Relaxed crystal structures

Ca(H2PO2)2 (C2/c), relaxed in r2SCAN+rVV10:
{"group": "C2/c", "cell": {"a": 14.966, "b": 5.665, "c": 6.484, "beta": 102.39}, "sites": [["Ca", "4e", 0, 0.1712, 0.25], ["H", "8f", 0.1735, 0.2211, 0.9356], ["H", "8f", 0.2239, 0.3104, 0.6472], ["P", "8f", 0.1439, 0.3114, 0.7296], ["O", "8f", 0.0768, 0.1326, 0.6075], ["O", "8f", 0.1115, 0.439, 0.2405]]}

KCaPO4 (P3m1), relaxed in r2SCAN+rVV10:
{"group": "P3m1", "cell": {"a": 5.628, "c": 6.993}, "sites": [["Ca", "1a", 0, 0, 0], ["K", "1a", 0, 0, 0.5152], ["K", "1b", "1/3", "2/3", 0.8409], ["Ca", "1c", "2/3", "1/3", 0.1987], ["P", "1b", "1/3", "2/3", 0.285], ["P", "1c", "2/3", "1/3", 0.7338], ["O", "1b", "1/3", "2/3", 0.498], ["O", "1c", "2/3", "1/3", 0.5144], ["O", "3d", 0.185, 0.815, 0.2007], ["O", "3d", 0.813, 0.187, 0.818]]}

CsCaPO4 (P63), relaxed in r2SCAN+rVV10:
{"group": "P6_3", "cell": {"a": 5.645, "c": 9.551}, "sites": [["Cs", "2a", 0, 0, 0.245], ["Ca", "2b", "1/3", "2/3", 0.4463], ["P", "2b", "1/3", "2/3", 0.056], ["O", "2b", "1/3", "2/3", 0.2179], ["O", "6c", 0.3264, 0.4047, 0.0036]]}

CsCaPO4 (P63), relaxed in r2SCAN:
{"group": "P6_3", "cell": {"a": 5.704, "c": 9.613}, "sites": [["Cs", "2a", 0, 0, 0.245], ["Ca", "2b", "1/3", "2/3", 0.4469], ["P", "2b", "1/3", "2/3", 0.0584], ["O", "2b", "1/3", "2/3", 0.2194], ["O", "6c", 0.3358, 0.4118, 0.0064]]}

LiCaPO4 (I-4), relaxed in r2SCAN+rVV10:
{"group": "I-4", "cell": {"a": 5.039, "c": 6.191}, "sites": [["P", "2a", 0, 0, 0], ["Ca", "2b", 0, 0, 0.5], ["Li", "2c", 0, 0.5, 0.25], ["O", "8g", 0.1613, 0.1919, 0.1434]]}

CaZnP2O7 (P21), relaxed in r2SCAN+rVV10:
{"group": "P2_1", "cell": {"a": 7.518, "b": 7.707, "c": 5.059, "beta": 97.84}, "sites": [["Zn", "2a", 0.7322, 0, -0.0375], ["Ca", "2a", 0.0899, 0.1665, 0.5129], ["P", "2a", 0.8877, 0.3626, 0.9141], ["P", "2a", 0.6102, 0.6403, 0.9004], ["O", "2a", 0.7183, 0.4758, 0.7916], ["O", "2a", 0.9197, 0.3704, 0.2132], ["O", "2a", 0.6572, 0.6537, 0.1965], ["O", "2a", 0.8555, 0.1825, 0.7913], ["O", "2a", 0.0434, 0.44, 0.7788], ["O", "2a", 0.6877, 0.7917, 0.7527], ["O", "2a", 0.4149, 0.6041, 0.8036]]}

CsCaPO4 (P31c), relaxed in r2SCAN+rVV10:
{"group": "P31c", "cell": {"a": 5.646, "c": 9.545}, "sites": [["Cs", "2a", 0, 0, 0.245], ["Ca", "2b", "1/3", "2/3", 0.4464], ["P", "2b", "1/3", "2/3", 0.0559], ["O", "2b", "1/3", "2/3", 0.2179], ["O", "6c", 0.3263, 0.4047, 0.0035]]}

CsCaPO4 (I-4), relaxed in r2SCAN+rVV10:
{"group": "I-4", "cell": {"a": 5.977, "c": 8.433}, "sites": [["P", "2a", 0, 0, 0], ["Ca", "2c", 0, 0.5, 0.25], ["Cs", "2d", 0, 0.5, 0.75], ["O", "8g", 0.0588, 0.2028, 0.1048]]}

CsCaPO4 (R3), relaxed in r2SCAN+rVV10:
{"group": "R3", "cell": {"a": 5.844, "c": 14.913}, "sites": [["Cs", "3a", 0, 0, 0], ["Ca", "3a", 0, 0, 0.4894], ["P", "3a", 0, 0, 0.2392], ["O", "3a", 0, 0, 0.3426], ["O", "9b", 0.0485, 0.2692, 0.2046]]}
